Relaxed crystal structures

CeB2C (R-3m), no spin, relaxed in r2SCAN:
{"group": "R-3m", "cell": {"a": 6.612, "c": 11.271}, "sites": [["Ce", "3a", 0, 0, 0], ["Ce", "6c", 0, 0, 0.3132], ["B", "18g", 0.2754, 0, 0.5], ["C", "9d", 0.5, 0, 0.5]]}
